Relaxed surfaces of BaTiO3 (Pm-3m)

Miller indices refer to the conventional cell with roughly a = 4.0 Å. A slab's termination, or an adsorbate's site, needn't be the most stable one. Unless it was free, the lattice is the bulk crystal's, which may come from another functional.

A (211) slab (7 Ba, 21 O and 7 Ti atoms), relaxed in r2SCAN+rVV10 with the first 13 atoms held:
35
Lattice="5.6322 0 0 0 6.8981 0 0 0 27.1812" pbc="T T F"
Ti 0 1.15 11.965
Ba 0 4.599 11.965
O 2.816 4.599 11.965
O 1.408 0 12.778
O 4.224 0 12.778
O 0 2.299 13.591
Ba 2.816 2.299 13.591
Ti 2.816 5.748 13.591
O 1.408 4.599 14.404
O 4.224 4.599 14.404
Ba 0 0 15.216
O 2.816 0 15.216
Ti 0 3.449 15.216
O 0 6.591 7.552
Ba 0 2.092 8.518
O 2.816 2.118 8.833
Ti 0 5.577 8.938
O 1.434 4.504 9.382
O 4.199 4.503 9.382
Ti 2.816 3.279 10.157
O 0 6.86 10.287
Ba 2.816 6.811 10.37
O 1.374 2.239 11.119
O 4.259 2.239 11.119
O 1.374 2.36 16.062
O 4.259 2.36 16.062
Ba 2.816 4.686 16.812
O 0 4.636 16.894
Ti 2.816 1.319 17.025
O 1.434 0.094 17.8
O 4.199 0.095 17.799
Ti 0 5.92 18.243
O 2.816 2.48 18.348
Ba 0 2.507 18.663
O 0 4.906 19.629

A (210) slab (12 Ba, 36 O and 12 Ti atoms), relaxed in r2SCAN+rVV10 with the first 24 atoms held:
60
Lattice="7.9652 0 0 0 8.9054 0 0 0 26.4864" pbc="T T F"
O 1.991 2.672 11.462
O 5.974 2.672 11.462
Ba 0 7.124 11.462
Ba 3.983 7.124 11.462
O 0 0.891 12.353
Ti 1.991 0.891 12.353
O 3.983 0.891 12.353
Ti 5.974 0.891 12.353
O 1.991 5.343 12.353
O 5.974 5.343 12.353
Ba 0 3.562 13.243
Ba 3.983 3.562 13.243
O 1.991 8.015 13.243
O 5.974 8.015 13.243
O 1.991 1.781 14.134
O 5.974 1.781 14.134
O 0 6.234 14.134
Ti 1.991 6.234 14.134
O 3.983 6.234 14.134
Ti 5.974 6.234 14.134
Ba 0 0 15.024
Ba 3.983 0 15.024
O 1.991 4.453 15.024
O 5.974 4.453 15.024
O 6.928 7.734 7.66
O 1.381 0.189 7.898
Ba 7.848 5.261 7.903
O 4.028 8.242 8.505
O 6.078 3.514 8.872
O 1.867 3.579 8.863
Ti 5.78 7.804 8.917
Ti 2.237 8.039 8.908
Ba 3.962 2.02 9.418
O 1.739 6.308 9.455
Ba 0.062 1.77 9.558
O 5.976 6.185 9.682
O 6.069 0.037 10.412
Ti 2.025 4.415 10.441
Ti 6.005 4.345 10.503
O 3.929 4.46 10.557
O 7.928 4.491 10.577
O 2.027 8.903 10.55
O 3.946 2.633 15.91
O 7.911 2.664 15.929
O 6.01 7.127 15.936
Ti 6.008 2.709 16.045
Ti 2.023 2.779 15.984
O 2.087 7.088 16.074
O 1.993 0.939 16.804
Ba 4.044 5.355 16.928
O 5.722 0.816 17.032
Ba 7.945 5.104 17.068
O 5.85 3.545 17.624
O 2.095 3.61 17.614
Ti 6.22 7.991 17.578
Ti 1.797 8.226 17.57
O 0.045 7.788 17.982
Ba 3.866 1.864 18.584
O 5.363 6.936 18.588
O 2.945 8.295 18.826

A (100) slab (4 Ba, 12 O and 4 Ti atoms), relaxed in r2SCAN+rVV10 with the first 10 atoms held:
20
Lattice="3.9826 0 0 0 3.9826 0 0 0 29.7391" pbc="T T F"
Ba 0 0 11.883
O 1.991 1.991 11.883
O 1.991 0 13.874
O 0 1.991 13.874
Ti 1.991 1.991 13.874
Ba 0 0 15.865
O 1.991 1.991 15.865
O 1.991 0 17.856
O 0 1.991 17.856
Ti 1.991 1.991 17.856
O 1.991 1.991 7.928
Ba 0 0 7.97
O 1.991 0 9.845
O 0 1.991 9.845
Ti 1.991 1.991 9.83
Ba 0 0 19.948
O 1.991 1.991 19.869
Ti 1.991 1.991 21.734
O 1.991 0 21.839
O 0 1.991 21.839

A (100) slab (8 Ba, 24 O and 8 Ti atoms), relaxed in r2SCAN+rVV10 with the first 14 atoms held:
40
Lattice="3.9826 0 0 0 7.9652 0 0 0 31.7304" pbc="T T F"
Ba 0 0 13.874
O 1.991 1.991 13.874
Ba 0 3.983 13.874
O 1.991 5.974 13.874
O 1.991 0 15.865
O 0 1.991 15.865
Ti 1.991 1.991 15.865
O 1.991 3.983 15.865
O 0 5.974 15.865
Ti 1.991 5.974 15.865
Ba 0 0 17.856
O 1.991 1.991 17.856
Ba 0 3.983 17.856
O 1.991 5.974 17.856
O 0 1.611 7.744
Ti 1.991 2.073 7.941
O 1.991 3.749 7.85
Ba 0 4.091 9.739
O 1.991 1.86 9.762
Ba 0 7.907 9.926
O 1.991 6.058 10
O 0 2.02 11.802
O 1.991 3.968 11.811
Ti 1.991 5.899 11.821
O 1.991 0.081 11.886
Ti 1.991 1.958 11.925
O 0 5.973 11.9
O 0 1.99 19.831
O 1.991 4.064 19.844
Ti 1.991 5.94 19.806
Ti 1.991 1.917 19.91
O 0 6.003 19.928
O 1.991 7.95 19.919
O 1.991 2.076 21.731
Ba 0 3.925 21.804
Ba 0 0.109 21.991
O 1.991 5.842 21.969
Ti 1.991 6.056 23.789
O 1.991 7.732 23.88
O 0 5.594 23.986

A (211) slab (11 Ba, 33 O and 11 Ti atoms), relaxed in r2SCAN+rVV10 with the first 17 atoms held:
55
Lattice="5.6322 0 0 0 6.8981 0 0 0 33.6848" pbc="T T F"
O 1.408 4.599 14.404
O 4.224 4.599 14.404
Ba 0 0 15.216
O 2.816 0 15.216
Ti 0 3.449 15.216
O 1.408 2.299 16.029
O 4.224 2.299 16.029
Ti 2.816 1.15 16.842
O 0 4.599 16.842
Ba 2.816 4.599 16.842
O 1.408 0 17.655
O 4.224 0 17.655
Ba 0 2.299 18.468
O 2.816 2.299 18.468
Ti 0 5.748 18.468
O 1.408 4.599 19.281
O 4.224 4.599 19.281
O 0 6.574 7.545
Ba 0 2.079 8.498
O 2.816 2.111 8.791
Ti 0 5.58 8.948
O 1.439 4.507 9.392
O 4.194 4.506 9.392
Ti 2.816 3.26 10.11
O 0 6.879 10.265
Ba 2.816 6.814 10.359
O 1.385 2.265 11.105
O 4.248 2.265 11.105
Ti 0 1.177 11.988
Ba 0 4.542 11.991
O 2.816 4.64 12.01
O 1.396 0.006 12.732
O 4.236 0.006 12.732
Ti 2.816 5.699 13.546
O 0 2.298 13.567
Ba 2.816 2.283 13.565
O 0 0.002 20.118
Ba 2.816 0.016 20.119
Ti 2.816 3.498 20.138
O 1.396 2.293 20.953
O 4.236 2.293 20.953
Ti 0 1.123 21.697
O 2.816 4.557 21.675
Ba 0 4.655 21.693
O 1.385 0.034 22.58
O 4.248 0.034 22.58
Ba 2.816 2.384 23.326
O 0 2.318 23.419
Ti 2.816 5.938 23.574
O 1.439 4.691 24.293
O 4.194 4.691 24.293
Ti 0 3.617 24.737
O 2.816 0.188 24.894
Ba 0 0.221 25.187
O 0 2.624 26.14
